Relaxed structures: P42/mnm MnF2(110) on P-4m2 InGaSb2(100) [zincblende (110)]

4 cells of MnF2(110) on 3 of InGaSb2(100), with [001] along [001]; the film is strained by −2.5% and −2.9% in the plane and +3.0% along its normal. The learned potential PET-MAD placed the film on the substrate, for up to three pairs of terminations. DFT then relaxed up to 6 Å on each side of the interface, with the rest of the substrate held and the rest of the film rigid, and the same atoms of each slab alone.

The interface (96 F, 15 Ga, 15 In, 48 Mn and 30 Sb atoms), relaxed in r2SCAN+rVV10:
204
Lattice="0 6.3882 0 -13.3339 0 0 0 0 56" pbc="T T F"
Sb -8.892 1.559 6.817
Sb -4.447 1.559 6.817
Sb -0.003 1.559 6.817
Ga -11.115 2.757 7.678
Ga -6.67 2.757 7.678
Ga -2.225 2.757 7.678
In -13.331 0.079 9.25
In -8.887 0.079 9.25
In -4.442 0.079 9.25
Sb -11.112 4.736 9.411
Sb -6.668 4.736 9.411
Sb -2.223 4.736 9.411
Sb -8.889 1.708 11.578
Sb -4.445 1.708 11.578
Sb 0 1.708 11.578
Ga -11.112 3.194 11.578
Ga -6.667 3.194 11.578
Ga -2.222 3.194 11.578
In -8.889 0 13.8
In -4.445 0 13.8
In 0 0 13.8
Sb -11.112 4.681 13.8
Sb -6.667 4.681 13.8
Sb -2.222 4.681 13.8
Sb -8.889 1.708 16.023
Sb -4.445 1.708 16.023
Sb 0 1.708 16.023
Ga -11.112 3.194 16.023
Ga -6.667 3.194 16.023
Ga -2.222 3.194 16.023
In -8.889 0 18.245
In -4.445 0 18.245
In 0 0 18.245
Sb -11.112 4.681 18.245
Sb -6.667 4.681 18.245
Sb -2.222 4.681 18.245
Sb -8.889 1.708 20.467
Sb -4.445 1.708 20.467
Sb 0 1.708 20.467
Ga -11.112 3.194 20.467
Ga -6.667 3.194 20.467
Ga -2.222 3.194 20.467
Sb -6.765 4.707 22.633
Sb -2.161 4.729 22.604
In -4.471 6.253 22.567
In -13.3 0.098 22.775
In -8.949 0.103 22.785
Sb -11.125 4.685 22.751
Sb -4.454 1.603 24.708
Ga -6.553 3.205 24.801
Ga -2.381 3.23 24.756
Sb -0.109 1.829 25.028
Sb -8.849 1.822 25.055
Ga -11.147 3.277 25.065
In -0.465 6.076 26.845
In -8.586 6.036 26.866
Sb -2.989 4.488 27.02
Sb -6.004 4.497 27.072
Sb -11.205 4.747 27.29
In -4.518 0.833 27.422
F -8.125 0.645 28.835
F -1.046 0.657 28.816
F -8.196 4.018 28.954
F -0.929 3.998 28.957
F -10.014 2.305 30.136
Mn -7.974 2.347 30.117
Mn -1.252 2.344 30.121
Mn -11.294 3.949 30.098
Mn -4.647 3.985 30.095
Mn -4.59 0.802 30.245
F -12.545 2.292 30.185
F -3.289 2.431 30.243
Mn -11.268 0.731 30.336
F -5.94 2.386 30.252
F -3.309 5.549 30.313
Mn -1.272 5.509 30.332
Mn -7.954 5.513 30.368
F -12.568 5.572 30.423
F -9.99 5.554 30.434
F -5.921 5.591 30.365
F -7.968 0.82 31.607
F -1.308 0.803 31.593
F -7.959 3.858 31.648
F -1.276 3.871 31.64
F -11.29 3.911 32.245
F -4.631 3.951 32.244
F -4.599 0.78 32.306
F -11.281 0.781 32.36
Mn -7.964 0.764 33.717
Mn -1.298 0.763 33.711
F -13.314 2.348 33.745
Mn -11.294 2.373 33.708
Mn -4.625 2.375 33.675
F -2.61 2.353 33.749
Mn -7.953 3.942 33.728
Mn -1.293 3.944 33.723
Mn -11.293 5.526 33.668
F -9.272 5.545 33.685
Mn -4.626 5.544 33.663
F -2.604 5.548 33.683
F -13.313 5.552 33.682
F -6.648 5.554 33.676
F -6.639 2.346 33.752
F -9.274 2.354 33.758
F -11.294 0.76 35.062
F -4.627 0.76 35.062
F -11.294 3.954 35.062
F -4.627 3.954 35.062
F -7.96 0.76 35.821
F -1.293 0.76 35.821
F -7.96 3.954 35.821
F -1.293 3.954 35.821
Mn -11.294 0.76 37.202
Mn -4.627 0.76 37.202
F -12.601 2.357 37.202
F -9.987 2.357 37.202
Mn -7.96 2.357 37.202
F -5.934 2.357 37.202
F -3.32 2.357 37.202
Mn -1.293 2.357 37.202
Mn -11.294 3.954 37.202
Mn -4.627 3.954 37.202
F -12.601 5.551 37.202
F -9.987 5.551 37.202
Mn -7.96 5.551 37.202
F -5.934 5.551 37.202
F -3.32 5.551 37.202
Mn -1.293 5.551 37.202
F -7.96 0.76 38.583
F -1.293 0.76 38.583
F -7.96 3.954 38.583
F -1.293 3.954 38.583
F -11.294 0.76 39.342
F -4.627 0.76 39.342
F -11.294 3.954 39.342
F -4.627 3.954 39.342
Mn -7.96 0.76 40.723
Mn -1.293 0.76 40.723
F -13.32 2.357 40.723
Mn -11.294 2.357 40.723
F -9.268 2.357 40.723
F -6.653 2.357 40.723
Mn -4.627 2.357 40.723
F -2.601 2.357 40.723
Mn -7.96 3.954 40.723
Mn -1.293 3.954 40.723
F -13.32 5.551 40.723
Mn -11.294 5.551 40.723
F -9.268 5.551 40.723
F -6.653 5.551 40.723
Mn -4.627 5.551 40.723
F -2.601 5.551 40.723
F -11.294 0.76 42.103
F -4.627 0.76 42.103
F -11.294 3.954 42.103
F -4.627 3.954 42.103
F -7.96 0.76 42.863
F -1.293 0.76 42.863
F -7.96 3.954 42.863
F -1.293 3.954 42.863
Mn -11.294 0.76 44.244
Mn -4.627 0.76 44.244
F -12.601 2.357 44.244
F -9.987 2.357 44.244
Mn -7.96 2.357 44.244
F -5.934 2.357 44.244
F -3.32 2.357 44.244
Mn -1.293 2.357 44.244
Mn -11.294 3.954 44.244
Mn -4.627 3.954 44.244
F -12.601 5.551 44.244
F -9.987 5.551 44.244
Mn -7.96 5.551 44.244
F -5.934 5.551 44.244
F -3.32 5.551 44.244
Mn -1.293 5.551 44.244
F -7.96 0.76 45.624
F -1.293 0.76 45.624
F -7.96 3.954 45.624
F -1.293 3.954 45.624
F -11.294 0.76 46.384
F -4.627 0.76 46.384
F -11.294 3.954 46.384
F -4.627 3.954 46.384
Mn -7.96 0.76 47.765
Mn -1.293 0.76 47.765
F -13.32 2.357 47.765
Mn -11.294 2.357 47.765
F -9.268 2.357 47.765
F -6.653 2.357 47.765
Mn -4.627 2.357 47.765
F -2.601 2.357 47.765
Mn -7.96 3.954 47.765
Mn -1.293 3.954 47.765
F -13.32 5.551 47.765
Mn -11.294 5.551 47.765
F -9.268 5.551 47.765
F -6.653 5.551 47.765
Mn -4.627 5.551 47.765
F -2.601 5.551 47.765
F -11.294 0.76 49.145
F -4.627 0.76 49.145
F -11.294 3.954 49.145
F -4.627 3.954 49.145

The strained slab of P42/mnm MnF2(110) alone (96 F and 48 Mn atoms), relaxed in r2SCAN+rVV10:
144
Lattice="0 6.3882 0 -13.3339 0 0 0 0 33.6" pbc="T T F"
F -7.963 0.763 6.699
F -1.296 0.763 6.7
F -7.963 3.958 6.699
F -1.296 3.958 6.7
Mn -7.962 2.361 7.911
Mn -1.295 2.361 7.912
Mn -7.962 5.555 7.911
Mn -1.295 5.555 7.912
F -12.551 2.361 7.95
F -10.041 2.361 7.951
F -5.884 2.362 7.95
F -3.374 2.362 7.951
F -12.551 5.555 7.95
F -10.041 5.555 7.951
F -5.884 5.556 7.95
F -3.374 5.556 7.951
Mn -11.296 0.764 8.123
Mn -4.629 0.765 8.123
Mn -11.296 3.958 8.123
Mn -4.629 3.959 8.123
F -7.96 0.763 9.424
F -1.294 0.763 9.424
F -7.96 3.958 9.424
F -1.294 3.958 9.424
F -11.295 0.764 10.15
F -4.628 0.764 10.149
F -11.295 3.958 10.15
F -4.628 3.958 10.149
Mn -7.961 0.762 11.5
Mn -1.294 0.763 11.501
F -13.308 2.36 11.545
F -9.282 2.359 11.544
F -6.641 2.359 11.544
F -2.615 2.36 11.544
Mn -7.961 3.956 11.5
Mn -1.294 3.957 11.501
F -13.308 5.554 11.545
F -9.282 5.553 11.544
F -6.641 5.553 11.544
F -2.615 5.554 11.544
Mn -11.295 2.361 11.559
Mn -4.628 2.361 11.559
Mn -11.295 5.555 11.559
Mn -4.628 5.555 11.559
F -11.295 0.764 12.899
F -4.628 0.764 12.899
F -11.295 3.958 12.899
F -4.628 3.958 12.899
F -7.962 0.764 13.659
F -1.295 0.764 13.659
F -7.962 3.958 13.659
F -1.295 3.958 13.659
Mn -11.295 0.764 15.04
Mn -4.628 0.764 15.04
F -12.602 2.361 15.04
F -9.988 2.361 15.04
Mn -7.962 2.361 15.04
F -5.935 2.361 15.04
F -3.321 2.361 15.04
Mn -1.295 2.361 15.04
Mn -11.295 3.958 15.04
Mn -4.628 3.958 15.04
F -12.602 5.555 15.04
F -9.988 5.555 15.04
Mn -7.962 5.555 15.04
F -5.935 5.555 15.04
F -3.321 5.555 15.04
Mn -1.295 5.555 15.04
F -7.962 0.764 16.42
F -1.295 0.764 16.42
F -7.962 3.958 16.42
F -1.295 3.958 16.42
F -11.295 0.764 17.18
F -4.628 0.764 17.18
F -11.295 3.958 17.18
F -4.628 3.958 17.18
Mn -7.962 0.764 18.561
Mn -1.295 0.764 18.561
F -13.322 2.361 18.561
Mn -11.295 2.361 18.561
F -9.269 2.361 18.561
F -6.655 2.361 18.561
Mn -4.628 2.361 18.561
F -2.602 2.361 18.561
Mn -7.962 3.958 18.561
Mn -1.295 3.958 18.561
F -13.322 5.555 18.561
Mn -11.295 5.555 18.561
F -9.269 5.555 18.561
F -6.655 5.555 18.561
Mn -4.628 5.555 18.561
F -2.602 5.555 18.561
F -11.295 0.764 19.941
F -4.628 0.764 19.941
F -11.295 3.958 19.941
F -4.628 3.958 19.941
F -7.962 0.764 20.701
F -1.295 0.764 20.701
F -7.962 3.958 20.701
F -1.295 3.958 20.701
Mn -11.295 0.764 22.081
Mn -4.628 0.764 22.081
F -12.602 2.361 22.081
F -9.988 2.361 22.081
Mn -7.962 2.361 22.081
F -5.935 2.361 22.081
F -3.321 2.361 22.081
Mn -1.295 2.361 22.081
Mn -11.295 3.958 22.081
Mn -4.628 3.958 22.081
F -12.602 5.555 22.081
F -9.988 5.555 22.081
Mn -7.962 5.555 22.081
F -5.935 5.555 22.081
F -3.321 5.555 22.081
Mn -1.295 5.555 22.081
F -7.962 0.764 23.462
F -1.295 0.764 23.462
F -7.962 3.958 23.462
F -1.295 3.958 23.462
F -11.295 0.764 24.222
F -4.628 0.764 24.222
F -11.295 3.958 24.222
F -4.628 3.958 24.222
Mn -7.962 0.764 25.602
Mn -1.295 0.764 25.602
F -13.322 2.361 25.602
Mn -11.295 2.361 25.602
F -9.269 2.361 25.602
F -6.655 2.361 25.602
Mn -4.628 2.361 25.602
F -2.602 2.361 25.602
Mn -7.962 3.958 25.602
Mn -1.295 3.958 25.602
F -13.322 5.555 25.602
Mn -11.295 5.555 25.602
F -9.269 5.555 25.602
F -6.655 5.555 25.602
Mn -4.628 5.555 25.602
F -2.602 5.555 25.602
F -11.295 0.764 26.983
F -4.628 0.764 26.983
F -11.295 3.958 26.983
F -4.628 3.958 26.983
